Relaxed structures: ZrTi6Sb6

In ZrTi6Sb6, one Ti atom in 12 was replaced by Mg or Hf. All runs used one cell of 26 atoms, in which the atoms and the lattice relaxed.

ZrTi6Sb6 (P6/mmm), relaxed in HISS:
{"group": "P6/mmm", "cell": {"a": 5.601, "c": 9.31}, "sites": [["Sb", "2c", "1/3", "2/3", 0], ["Sb", "2d", "1/3", "2/3", 0.5], ["Sb", "2e", 0, 0, 0.3094], ["Ti", "6i", 0, 0.5, 0.2512], ["Zr", "1a", 0, 0, 0]]}

ZrTi6Sb6 (P6/mmm), relaxed in HSE06:
{"group": "P6/mmm", "cell": {"a": 5.629, "c": 9.297}, "sites": [["Sb", "2c", "1/3", "2/3", 0], ["Sb", "2d", "1/3", "2/3", 0.5], ["Sb", "2e", 0, 0, 0.3115], ["Ti", "6i", 0, 0.5, 0.2514], ["Zr", "1a", 0, 0, 0]]}

Mg substituting for Ti in ZrTi6Sb6 (P6/mmm), 1 in 12, relaxed in r2SCAN:
26
Lattice="5.671 0 0 -2.8355 4.9407 0 0 0 18.7043" pbc="T T T"
Mg 2.835 0 2.316
Ti -1.418 2.47 2.344
Ti 1.418 2.47 2.344
Sb 0 0 2.874
Sb 2.835 1.672 4.736
Sb 0 3.268 4.736
Sb 0 0 6.505
Ti 2.835 0 6.999
Ti -1.418 2.47 7.034
Ti 1.418 2.47 7.034
Zr 0 0 9.395
Sb 2.835 1.639 9.373
Sb 0 3.302 9.373
Ti 2.835 0 11.714
Ti -1.418 2.47 11.714
Ti 1.418 2.47 11.714
Sb 0 0 12.296
Sb 2.835 1.637 14.02
Sb 0 3.303 14.02
Sb 0 0 15.737
Ti 2.835 0 16.349
Ti -1.418 2.47 16.317
Ti 1.418 2.47 16.317
Zr 0 0 18.625
Sb 2.835 1.677 18.663
Sb 0 3.264 18.663

Mg substituting for Ti in ZrTi6Sb6 (P6/mmm), 1 in 12, relaxed in PBEsol:
26
Lattice="5.6154 0 0 -2.8077 4.8859 0 0 0 18.4728" pbc="T T T"
Mg 2.808 0 2.27
Ti -1.404 2.443 2.322
Ti 1.404 2.443 2.322
Sb 0 0 2.918
Sb 2.808 1.648 4.672
Sb 0 3.238 4.672
Sb 0 0 6.355
Ti 2.808 0 6.918
Ti -1.404 2.443 6.948
Ti 1.404 2.443 6.948
Zr 0 0 9.272
Sb 2.808 1.623 9.255
Sb 0 3.263 9.255
Ti 2.808 0 11.562
Ti -1.404 2.443 11.566
Ti 1.404 2.443 11.566
Sb 0 0 12.195
Sb 2.808 1.618 13.845
Sb 0 3.268 13.845
Sb 0 0 15.494
Ti -1.404 2.443 16.117
Ti 1.404 2.443 16.117
Ti 2.808 0 16.155
Zr 0 0 18.4
Sb 2.808 1.669 18.433
Sb 0 3.217 18.433

Mg substituting for Ti in ZrTi6Sb6 (P6/mmm), 1 in 12, relaxed in HISS:
26
Lattice="5.5939 0 0 -2.7969 4.8804 0 0 0 18.6865" pbc="T T T"
Mg 2.797 0 2.299
Ti -1.398 2.44 2.33
Ti 1.398 2.44 2.33
Sb 0 0 2.882
Sb 2.797 1.654 4.739
Sb 0 3.226 4.739
Sb 0 0 6.505
Ti 2.797 0 6.994
Ti -1.398 2.44 7.035
Ti 1.398 2.44 7.035
Zr 0 0 9.378
Sb 2.797 1.617 9.363
Sb 0 3.263 9.363
Ti 2.797 0 11.697
Ti -1.398 2.44 11.695
Ti 1.398 2.44 11.695
Sb 0 0 12.264
Sb 2.797 1.617 14.006
Sb 0 3.264 14.006
Sb 0 0 15.745
Ti 2.797 0 16.334
Ti -1.398 2.44 16.306
Ti 1.398 2.44 16.306
Zr 0 0 18.623
Sb 2.797 1.652 18.642
Sb 0 3.229 18.642

Mg substituting for Ti in ZrTi6Sb6 (P6/mmm), 1 in 12, relaxed in HSE06:
26
Lattice="5.6227 0 0 -2.8114 4.9012 0 0 0 18.6731" pbc="T T T"
Mg 2.811 0 2.3
Ti -1.406 2.451 2.333
Ti 1.406 2.451 2.333
Sb 0 0 2.888
Sb 2.811 1.659 4.735
Sb 0 3.242 4.735
Sb 0 0 6.488
Ti 2.811 0 6.991
Ti -1.406 2.451 7.028
Ti 1.406 2.451 7.028
Zr 0 0 9.376
Sb 2.811 1.625 9.358
Sb 0 3.276 9.358
Ti 2.811 0 11.692
Ti -1.406 2.451 11.692
Ti 1.406 2.451 11.692
Sb 0 0 12.277
Sb 2.811 1.624 13.996
Sb 0 3.277 13.996
Sb 0 0 15.709
Ti 2.811 0 16.321
Ti -1.406 2.451 16.291
Ti 1.406 2.451 16.291
Zr 0 0 18.599
Sb 2.811 1.662 18.627
Sb 0 3.239 18.627

Hf substituting for Ti in ZrTi6Sb6 (P6/mmm), 1 in 12, relaxed in r2SCAN:
26
Lattice="5.6989 0 0 -2.8494 4.9453 0 0 0 18.6763" pbc="T T T"
Hf 2.849 0 2.342
Ti -1.425 2.473 2.346
Ti 1.425 2.473 2.346
Sb 0 0 2.92
Sb 2.849 1.692 4.712
Sb 0 3.253 4.712
Sb 0 0 6.46
Ti 2.849 0 7
Ti -1.425 2.473 7.017
Ti 1.425 2.473 7.017
Zr 0 0 9.354
Sb 2.849 1.644 9.352
Sb 0 3.301 9.352
Ti 2.849 0 11.69
Ti -1.425 2.473 11.691
Ti 1.425 2.473 11.691
Sb 0 0 12.253
Sb 2.849 1.645 13.994
Sb 0 3.301 13.994
Sb 0 0 15.752
Ti 2.849 0 16.307
Ti -1.425 2.473 16.291
Ti 1.425 2.473 16.291
Sb 2.849 1.682 18.63
Sb 0 3.263 18.63
Zr 0 0 18.664

Hf substituting for Ti in ZrTi6Sb6 (P6/mmm), 1 in 12, relaxed in PBEsol:
26
Lattice="5.6378 0 0 -2.8189 4.8909 0 0 0 18.4464" pbc="T T T"
Hf 2.819 0 2.307
Ti -1.409 2.445 2.314
Ti 1.409 2.445 2.314
Sb 0 0 2.951
Sb 2.819 1.671 4.656
Sb 0 3.219 4.656
Sb 0 0 6.319
Ti 2.819 0 6.919
Ti -1.409 2.445 6.936
Ti 1.409 2.445 6.936
Zr 0 0 9.239
Sb 2.819 1.626 9.237
Sb 0 3.265 9.237
Ti 2.819 0 11.543
Ti -1.409 2.445 11.543
Ti 1.409 2.445 11.543
Sb 0 0 12.164
Sb 2.819 1.626 13.82
Sb 0 3.265 13.82
Sb 0 0 15.494
Ti 2.819 0 16.11
Ti -1.409 2.445 16.092
Ti 1.409 2.445 16.092
Zr 0 0 18.434
Sb 2.819 1.667 18.398
Sb 0 3.224 18.398

Hf substituting for Ti in ZrTi6Sb6 (P6/mmm), 1 in 12, relaxed in HISS:
26
Lattice="5.6263 0 0 -2.8132 4.8864 0 0 0 18.6717" pbc="T T T"
Hf 2.813 0 2.333
Ti -1.407 2.443 2.342
Ti 1.407 2.443 2.342
Sb 0 0 2.897
Sb 2.813 1.67 4.714
Sb 0 3.216 4.714
Sb 0 0 6.479
Ti 2.813 0 7.006
Ti -1.407 2.443 7.021
Ti 1.407 2.443 7.021
Sb 2.813 1.625 9.35
Sb 0 3.261 9.35
Zr 0 0 9.352
Ti 2.813 0 11.681
Ti -1.407 2.443 11.683
Ti 1.407 2.443 11.683
Sb 0 0 12.228
Sb 2.813 1.625 13.99
Sb 0 3.261 13.99
Sb 0 0 15.767
Ti 2.813 0 16.307
Ti -1.407 2.443 16.293
Ti 1.407 2.443 16.293
Sb 2.813 1.661 18.623
Sb 0 3.226 18.623
Zr 0 0 18.656

Hf substituting for Ti in ZrTi6Sb6 (P6/mmm), 1 in 12, relaxed in HSE06:
26
Lattice="5.6525 0 0 -2.8263 4.908 0 0 0 18.6551" pbc="T T T"
Hf 2.826 0 2.334
Ti -1.413 2.454 2.342
Ti 1.413 2.454 2.342
Sb 0 0 2.915
Sb 2.826 1.678 4.71
Sb 0 3.23 4.71
Sb 0 0 6.455
Ti 2.826 0 6.997
Ti -1.413 2.454 7.012
Ti 1.413 2.454 7.012
Zr 0 0 9.344
Sb 2.826 1.632 9.342
Sb 0 3.276 9.342
Ti 2.826 0 11.674
Ti -1.413 2.454 11.675
Ti 1.413 2.454 11.675
Sb 0 0 12.236
Sb 2.826 1.632 13.977
Sb 0 3.276 13.977
Sb 0 0 15.735
Ti 2.826 0 16.29
Ti -1.413 2.454 16.275
Ti 1.413 2.454 16.275
Zr 0 0 18.641
Sb 2.826 1.669 18.606
Sb 0 3.239 18.606
